Relaxed structures: R-3m Bi2Te3(0001) on R-3m AgScO2(01-12)

6 cells of Bi2Te3(0001) on 5 of AgScO2(01-12), with [1-210] along [4-3-11]; the film is strained by +3.5% and −0.5% in the plane and −1.8% along its normal. The learned potential PET-MAD placed the film on the substrate, for up to three pairs of terminations. DFT then relaxed up to 6 Å on each side of the interface, with the rest of the substrate held and the rest of the film rigid, and the same atoms of each slab alone.

The interface (35 Ag, 36 Bi, 70 O, 35 Sc and 54 Te atoms), relaxed in r2SCAN+rVV10:
230
Lattice="-6.3988 6.4604 0 -9.5981 -6.4604 0 0 0 61.44" pbc="T T F"
O -12.799 -2.837 6.963
O -9.599 -2.837 6.963
O -6.4 -2.837 6.963
O -9.599 3.623 6.963
O -6.4 3.623 6.963
Ag -9.599 -4.811 7.543
Ag -12.798 1.649 7.543
Ag -9.599 1.649 7.543
Ag -6.4 1.649 7.543
Ag -3.2 1.649 7.543
Sc -11.197 -1.779 7.553
Sc -7.997 -1.779 7.553
Sc -4.798 -1.779 7.553
Sc -7.997 4.682 7.553
Sc -4.798 4.682 7.553
O -12.797 -0.381 7.988
O -9.598 -0.381 7.988
O -6.399 -0.381 7.988
O -3.199 -0.381 7.988
O -6.399 6.079 7.988
O -11.197 -1.992 9.566
O -7.998 -1.992 9.566
O -4.799 -1.992 9.566
O -7.998 4.469 9.566
O -4.799 4.469 9.566
Ag -11.197 -3.974 10.148
Ag -7.997 -3.974 10.148
Sc -12.798 -0.703 10.072
Sc -9.598 -0.703 10.072
Sc -6.399 -0.703 10.072
Sc -3.2 -0.703 10.072
Ag -11.197 2.486 10.148
Ag -7.997 2.486 10.148
Ag -4.798 2.486 10.148
Sc -6.399 5.757 10.072
O -14.396 0.5 10.683
O -11.197 0.5 10.683
O -7.997 0.5 10.683
O -4.798 0.5 10.683
O -1.599 0.5 10.683
O -12.797 -1.188 12.143
O -9.598 -1.188 12.143
O -6.399 -1.188 12.143
O -3.199 -1.188 12.143
O -6.399 5.272 12.143
Ag -12.797 -3.169 12.733
Ag -9.598 -3.169 12.733
Ag -6.399 -3.169 12.733
Sc -14.397 0.061 12.733
Sc -11.198 0.061 12.733
Sc -7.998 0.061 12.733
Sc -4.799 0.061 12.733
Sc -1.6 0.061 12.733
Ag -9.598 3.292 12.733
Ag -6.399 3.292 12.733
O -9.598 -5.149 13.325
O -12.797 1.311 13.325
O -9.598 1.311 13.325
O -6.399 1.311 13.325
O -3.199 1.311 13.325
O -14.397 -0.396 14.798
O -11.198 -0.396 14.798
O -7.998 -0.396 14.798
O -4.799 -0.396 14.798
O -1.6 -0.396 14.798
Sc -9.598 -5.607 15.389
Ag -11.198 -2.377 15.389
Ag -7.998 -2.377 15.389
Ag -4.799 -2.377 15.389
Sc -12.797 0.854 15.389
Sc -9.598 0.854 15.389
Sc -6.399 0.854 15.389
Sc -3.199 0.854 15.389
Ag -7.998 4.084 15.389
Ag -4.799 4.084 15.389
O -11.198 -4.357 15.979
O -7.998 -4.357 15.979
O -11.198 2.103 15.979
O -7.998 2.103 15.979
O -4.799 2.103 15.979
O -9.598 -6.064 17.453
O -12.797 0.396 17.453
O -9.598 0.396 17.453
O -6.399 0.396 17.453
O -3.199 0.396 17.453
Sc -11.198 -4.815 18.044
Sc -7.998 -4.815 18.044
Ag -12.797 -1.584 18.044
Ag -9.598 -1.584 18.044
Ag -6.399 -1.584 18.044
Ag -3.199 -1.584 18.044
Sc -11.198 1.646 18.044
Sc -7.998 1.646 18.044
Sc -4.799 1.646 18.044
Ag -6.399 4.876 18.044
O -9.598 -3.565 18.635
O -6.399 -3.565 18.635
O -9.598 2.896 18.635
O -6.399 2.896 18.635
O -3.199 2.896 18.635
O -7.994 -5.253 20.102
O -11.201 1.207 20.102
O -8.004 1.201 20.095
O -4.798 1.189 20.097
O -1.598 1.196 20.099
Ag -14.4 -0.782 20.639
Ag -11.204 -0.778 20.643
Ag -8.002 -0.775 20.647
Sc -9.599 -4.048 20.697
Sc -6.394 -4.033 20.701
Ag -4.792 -0.789 20.667
Ag -1.595 -0.787 20.66
Sc -9.6 2.418 20.708
Sc -6.404 2.402 20.695
Sc -3.199 2.403 20.698
O -11.2 -2.763 21.205
O -8.001 -2.75 21.216
O -7.997 3.689 21.227
O -4.805 3.686 21.192
O -4.794 -2.767 21.251
O -9.604 -4.354 22.774
O -12.821 2.103 22.783
O -9.586 2.058 22.782
O -6.386 2.063 22.776
O -3.196 2.083 22.793
Ag -9.602 -6.373 23.225
Sc -11.207 -2.988 23.22
Sc -8.001 -2.987 23.222
Ag -12.823 0.104 23.212
Ag -3.185 0.052 23.243
Sc -7.99 3.439 23.247
Sc -4.813 3.463 23.198
Sc -4.789 -3.037 23.281
Ag -9.604 0.055 23.268
Ag -6.376 0.055 23.259
O -12.826 -1.867 23.675
O -6.397 4.568 23.741
O -9.609 -1.919 23.826
O -6.383 -1.922 23.824
O -3.187 -1.946 23.813
Te -8.967 -5.602 26.357
Te -7.895 -1.239 26.438
Te -3.665 -0.168 26.424
Te -11.117 1.914 26.361
Te -6.832 2.919 26.448
Te -12.082 -2.458 26.498
Bi -7.168 -3.783 28.05
Bi -10.296 -0.605 28.136
Bi -6.102 0.502 28.148
Bi -1.843 1.577 28.136
Bi -9.34 3.754 28.058
Bi -5.03 4.843 28.089
Te -9.617 -3.01 30.113
Te -5.344 -1.997 30.118
Te -12.874 0.206 30.099
Te -8.589 1.301 30.132
Te -4.285 2.376 30.123
Te -7.47 5.51 30.105
Bi -8.893 -5.505 32.132
Bi -12.093 -2.275 32.132
Bi -7.827 -1.198 32.132
Bi -3.561 -0.121 32.132
Bi -11.026 2.032 32.132
Bi -6.76 3.109 32.132
Te -7.103 -3.689 33.814
Te -10.302 -0.459 33.814
Te -6.036 0.618 33.814
Te -1.77 1.694 33.814
Te -9.235 3.848 33.814
Te -4.97 4.925 33.814
Te -9.635 -3.042 36.775
Te -5.37 -1.966 36.775
Te -12.835 0.188 36.775
Te -8.569 1.264 36.775
Te -4.303 2.341 36.775
Te -7.502 5.572 36.775
Bi -8.912 -5.532 38.458
Bi -12.111 -2.302 38.458
Bi -7.845 -1.226 38.458
Bi -3.579 -0.149 38.458
Bi -11.045 2.005 38.458
Bi -6.779 3.081 38.458
Te -7.125 -3.724 40.464
Te -10.324 -0.494 40.464
Te -6.058 0.582 40.464
Te -1.792 1.659 40.464
Te -9.258 3.813 40.464
Te -4.992 4.889 40.464
Bi -9.604 -2.993 42.471
Bi -5.338 -1.916 42.471
Bi -12.804 0.238 42.471
Bi -8.538 1.314 42.471
Bi -4.272 2.391 42.471
Bi -7.471 5.621 42.471
Te -8.88 -5.484 44.154
Te -12.079 -2.254 44.154
Te -7.813 -1.177 44.154
Te -3.548 -0.1 44.154
Te -11.013 2.053 44.154
Te -6.747 3.13 44.154
Te -7.147 -3.76 47.114
Te -10.346 -0.53 47.114
Te -6.081 0.547 47.114
Te -1.815 1.623 47.114
Te -9.28 3.777 47.114
Te -5.014 4.854 47.114
Bi -9.623 -3.02 48.797
Bi -5.357 -1.943 48.797
Bi -12.822 0.21 48.797
Bi -8.556 1.287 48.797
Bi -4.29 2.364 48.797
Bi -7.49 5.594 48.797
Te -8.888 -5.494 50.801
Te -12.087 -2.264 50.801
Te -7.821 -1.187 50.801
Te -3.555 -0.11 50.801
Te -11.02 2.043 50.801
Te -6.755 3.12 50.801
Bi -7.092 -3.664 52.842
Bi -10.291 -0.434 52.842
Bi -6.025 0.643 52.842
Bi -1.76 1.719 52.842
Bi -9.225 3.873 52.842
Bi -4.959 4.95 52.842
Te -9.561 -2.916 54.513
Te -5.295 -1.839 54.513
Te -12.76 0.315 54.513
Te -8.494 1.391 54.513
Te -4.229 2.468 54.513
Te -7.428 5.698 54.513

The strained slab of R-3m Bi2Te3(0001) alone (36 Bi and 54 Te atoms), relaxed in r2SCAN+rVV10:
90
Lattice="-6.3988 6.4604 0 -9.5981 -6.4604 0 0 0 43.2" pbc="T T F"
Te -8.96 -5.604 7.559
Te -12.158 -2.373 7.558
Te -7.892 -1.297 7.559
Te -3.627 -0.221 7.559
Te -11.092 1.933 7.559
Te -6.826 3.01 7.558
Bi -7.163 -3.781 9.232
Bi -10.361 -0.551 9.231
Bi -6.096 0.527 9.231
Bi -1.831 1.603 9.231
Bi -9.295 3.756 9.231
Bi -5.029 4.833 9.231
Te -9.63 -3.028 11.247
Te -5.364 -1.951 11.246
Te -12.829 0.202 11.246
Te -8.563 1.279 11.246
Te -4.298 2.356 11.247
Te -7.497 5.586 11.246
Bi -8.894 -5.496 13.263
Bi -12.093 -2.265 13.263
Bi -7.827 -1.189 13.263
Bi -3.561 -0.112 13.263
Bi -11.027 2.041 13.263
Bi -6.761 3.118 13.263
Te -7.103 -3.68 14.946
Te -10.302 -0.45 14.946
Te -6.037 0.627 14.946
Te -1.771 1.704 14.946
Te -9.236 3.857 14.946
Te -4.97 4.934 14.946
Te -9.636 -3.033 17.906
Te -5.37 -1.956 17.906
Te -12.835 0.197 17.906
Te -8.57 1.274 17.906
Te -4.304 2.35 17.906
Te -7.503 5.581 17.906
Bi -8.912 -5.523 19.59
Bi -12.112 -2.293 19.59
Bi -7.846 -1.216 19.59
Bi -3.58 -0.14 19.59
Bi -11.045 2.014 19.59
Bi -6.779 3.091 19.59
Te -7.125 -3.715 21.596
Te -10.325 -0.485 21.596
Te -6.059 0.592 21.596
Te -1.793 1.668 21.596
Te -9.258 3.822 21.596
Te -4.992 4.899 21.596
Bi -9.605 -2.983 23.603
Bi -5.339 -1.907 23.603
Bi -12.804 0.247 23.603
Bi -8.538 1.324 23.603
Bi -4.272 2.4 23.603
Bi -7.472 5.63 23.603
Te -8.88 -5.475 25.285
Te -12.08 -2.244 25.285
Te -7.814 -1.168 25.285
Te -3.548 -0.091 25.285
Te -11.013 2.062 25.285
Te -6.748 3.139 25.285
Te -7.148 -3.751 28.246
Te -10.347 -0.521 28.246
Te -6.081 0.556 28.246
Te -1.815 1.633 28.246
Te -9.281 3.786 28.246
Te -5.015 4.863 28.246
Bi -9.623 -3.011 29.929
Bi -5.357 -1.934 29.929
Bi -12.823 0.219 29.929
Bi -8.557 1.296 29.929
Bi -4.291 2.373 29.929
Bi -7.49 5.603 29.929
Te -8.888 -5.485 31.933
Te -12.087 -2.254 31.933
Te -7.822 -1.178 31.933
Te -3.556 -0.101 31.933
Te -11.021 2.053 31.933
Te -6.755 3.129 31.933
Bi -7.092 -3.655 33.973
Bi -10.292 -0.425 33.973
Bi -6.026 0.652 33.973
Bi -1.76 1.729 33.973
Bi -9.225 3.882 33.973
Bi -4.959 4.959 33.973
Te -9.561 -2.907 35.645
Te -5.296 -1.83 35.645
Te -12.761 0.324 35.645
Te -8.495 1.401 35.645
Te -4.229 2.477 35.645
Te -7.429 5.707 35.645
